Relaxed structures: Pnma Sr2Ge(100) on Pnma SrCaSn(100)

1 cell of Sr2Ge(100) on 1 of SrCaSn(100), with [010] along [010]; the film is strained by +0.4% and +0.0% in the plane and −0.1% along its normal. The learned potential PET-MAD placed the film on the substrate, for up to three pairs of terminations. DFT then relaxed up to 6 Å on each side of the interface, with the rest of the substrate held and the rest of the film rigid, and the same atoms of each slab alone.

The interface (12 Ca, 12 Ge, 12 Sn and 36 Sr atoms), relaxed in r2SCAN+rVV10:
72
Lattice="5.1412 0 0 0 9.6068 0 0 0 61.44" pbc="T T F"
Sr 1.284 7.885 6.524
Ca 1.282 3.959 7.158
Sn 3.857 5.95 7.778
Sn 1.285 1.097 8.37
Ca 3.857 9.056 9.015
Sr 3.857 3.086 9.984
Sr 1.288 6.578 10.414
Ca 1.284 0.694 11.524
Sn 3.856 8.554 12.225
Sn 1.285 3.751 12.458
Ca 3.856 5.484 13.191
Sr 3.856 1.752 14.264
Sr 1.285 7.855 14.628
Ca 1.285 4.123 15.701
Sn 3.856 5.856 16.433
Sn 1.285 1.053 16.667
Ca 3.856 8.927 17.4
Sr 3.856 3.052 18.473
Sr 1.285 6.555 18.836
Ca 1.285 0.68 19.909
Sn 3.856 8.554 20.642
Sn 1.285 3.751 20.875
Ca 3.856 5.484 21.608
Sr 3.856 1.752 22.681
Sr 1.285 7.855 23.045
Ca 1.285 4.123 24.118
Sn 3.856 5.856 24.851
Sn 1.285 1.053 25.084
Ca 3.856 8.923 25.802
Sr 3.855 3.067 26.866
Sr 1.285 6.547 27.231
Ca 1.284 0.688 28.299
Sn 3.855 8.527 29.037
Sn 1.284 3.756 29.227
Ca 3.854 5.466 30.073
Sr 3.854 1.705 31.021
Sr 1.283 7.841 31.349
Sr 1.283 4.023 32.56
Ge 3.854 5.777 33.178
Ge 1.282 0.939 33.261
Sr 3.852 8.857 33.989
Sr 3.855 3.099 35.111
Sr 1.281 6.523 35.391
Sr 1.282 0.744 36.472
Ge 3.854 8.628 37.234
Ge 1.282 3.822 37.279
Sr 3.85 5.543 38.042
Sr 3.852 1.7 39.13
Sr 1.285 7.914 39.432
Sr 1.282 4.068 40.518
Ge 1.282 0.984 41.33
Ge 3.852 5.786 41.279
Sr 3.855 8.87 42.093
Sr 3.853 3.107 43.179
Sr 1.279 6.499 43.48
Sr 1.282 0.737 44.566
Ge 3.854 8.628 45.332
Ge 1.282 3.822 45.378
Sr 3.85 5.543 46.141
Sr 3.852 1.7 47.228
Sr 1.285 7.914 47.53
Sr 1.282 4.068 48.617
Ge 1.282 0.984 49.429
Ge 3.852 5.786 49.377
Sr 3.855 8.858 50.126
Sr 3.856 3.108 51.295
Sr 1.285 6.486 51.658
Sr 1.286 0.572 52.633
Ge 3.857 8.62 53.284
Ge 1.279 3.721 53.751
Sr 3.85 5.817 54.489
Sr 3.852 1.86 54.987

The strained slab of Pnma Sr2Ge(100) alone (12 Ge and 24 Sr atoms), relaxed in r2SCAN+rVV10:
36
Lattice="5.1412 0 0 0 9.6068 0 0 0 38.4" pbc="T T F"
Sr 1.28 7.744 7.535
Sr 1.278 3.796 7.984
Ge 3.85 5.894 8.79
Ge 1.279 0.98 9.246
Sr 3.85 9.032 9.877
Sr 3.851 3.139 10.82
Sr 1.278 6.499 11.235
Sr 1.279 0.769 12.385
Ge 3.85 8.632 13.105
Ge 1.278 3.826 13.151
Sr 3.846 5.547 13.914
Sr 3.848 1.704 15.001
Sr 1.281 7.918 15.303
Sr 1.278 4.072 16.39
Ge 1.278 0.988 17.202
Ge 3.848 5.79 17.15
Sr 3.851 8.874 17.964
Sr 3.849 3.111 19.051
Sr 1.275 6.503 19.351
Sr 1.278 0.741 20.438
Ge 1.278 3.826 21.249
Ge 3.85 8.632 21.203
Sr 3.846 5.547 22.012
Sr 3.848 1.704 23.099
Sr 1.281 7.918 23.401
Sr 1.278 4.072 24.488
Ge 3.848 5.79 25.249
Ge 1.278 0.988 25.3
Sr 3.851 8.862 25.997
Sr 3.852 3.112 27.166
Sr 1.281 6.49 27.529
Sr 1.282 0.576 28.504
Ge 3.853 8.624 29.155
Ge 1.275 3.725 29.622
Sr 3.846 5.821 30.36
Sr 3.848 1.864 30.858
